Relaxed point defects in Ag3PSe4 (Pmn21)

Each is one defect in a periodic cell, named by the atoms that it adds and removes. Nearby atoms may have rearranged, and its site needn't be the most stable one. Unless it was free, the lattice is the bulk crystal's, which may come from another functional.

Ag in place of one Se atom (Ag19P6Se23, charge -1), relaxed in r2SCAN:
48
Lattice="0 7.3431 -6.6739 7.9589 0 -6.6739 -7.9589 -7.3431 -6.6739" pbc="T T T"
Ag 1.697 1.66 -17.122
P -0.119 -1.508 -16.928
Se -0.189 0.445 -15.853
Ag -2.457 -2.186 -13.867
Ag 5.746 5.206 -13.786
Ag 1.996 -2.021 -13.662
P 3.993 1.421 -13.618
P -3.998 1.551 -13.569
Ag -0.024 -6.205 -13.013
Se -2.263 2.807 -12.979
Se -2.188 -4.693 -12.869
Ag 0.028 1.433 -12.893
Se 2.303 2.732 -12.934
Se -0.25 -1.17 -12.627
Se 3.943 -0.57 -12.61
Se -3.895 -0.398 -12.518
Ag 6.415 1.994 -10.561
Ag -1.604 2.227 -10.477
P -0.041 -1.552 -10.397
Ag 1.686 2.062 -10.42
Ag -1.712 -5.111 -10.292
Ag 2.096 -2.862 -10.251
Ag 3.942 -0.918 -9.864
Ag 3.901 6.279 -9.814
Ag -4.181 -1.187 -9.734
Se 6.032 4.661 -9.729
Se -1.84 4.822 -9.7
Se -1.943 -2.537 -9.622
Se -6.295 -2.672 -9.542
Se 1.846 4.663 -9.486
Se -0.057 0.487 -9.351
Se -3.953 1.359 -9.16
Se -4.083 -5.853 -9.114
Se 4.076 1.606 -9.117
Ag 2.903 -2.329 -7.722
Ag -1.991 -1.799 -7.094
Ag 2.446 5.25 -6.982
P 4.004 1.461 -6.892
Ag 0.017 0.898 -6.612
Se -2.093 2.519 -6.371
Se 2.159 2.585 -6.284
Se -5.85 -4.646 -6.14
Se 3.976 -0.524 -5.932
Se 0.32 -1.602 -5.828
Se 0.034 5.901 -5.814
Ag 1.54 2.094 -3.808
P 0.085 -1.537 -3.603
Se 0.012 0.438 -2.546

P in place of one Ag atom (Ag17P7Se24, charge +2), loosely relaxed in r2SCAN:
48
Lattice="0 7.3431 -6.6739 7.9589 0 -6.6739 -7.9589 -7.3431 -6.6739" pbc="T T T"
P -0.057 -1.482 -16.92
P 3.514 3.171 -16.932
Se 0.177 0.621 -16.375
Ag 5.583 5.392 -13.866
Ag -2.293 -2.192 -13.733
Ag 2.553 -1.913 -13.7
Ag 0.143 0.758 -13.736
P 3.959 1.515 -13.531
P -3.697 1.46 -13.317
Se 2.087 2.529 -12.951
Se -2.171 -4.8 -12.825
Se -1.793 2.465 -12.847
Se 0.083 -1.589 -12.569
Se -3.846 -0.543 -12.393
Ag 6.339 2.327 -10.621
P -0.12 -1.432 -10.378
Ag -2.158 -5.745 -10.334
Ag 1.751 2.111 -10.342
Ag -2.11 2.065 -10.242
Ag 4.011 -0.896 -9.825
Ag 3.919 6.555 -9.774
Se -1.73 -2.82 -9.702
Ag -4.056 -1.727 -9.72
Se 1.839 4.823 -9.667
Se 5.995 4.877 -9.632
Se 1.854 -2.39 -9.545
Se -0.153 0.548 -9.399
Se -6.386 -2.76 -9.306
Se -4.346 1.061 -9.172
Se 4.055 1.618 -9.154
Se -4.238 -5.646 -8.769
Ag -2.236 -2.276 -7.213
Ag 2.509 5.452 -7.225
Ag 2.282 -2.189 -6.92
P 3.955 1.549 -6.924
Ag 7.215 0.42 -6.688
Se -2.207 2.761 -6.524
Ag 0.026 1.272 -6.431
Se 2.194 2.792 -6.326
Se -0.007 -1.303 -5.87
Se -3.637 -0.43 -5.903
Se 3.941 -0.442 -5.901
Se 0.115 5.516 -5.78
Se -5.367 -4.563 -5.637
Ag 1.449 2.192 -3.943
P 0.04 -1.373 -3.645
Se -1.801 -2.482 -3.02
Se -0.085 0.619 -2.643
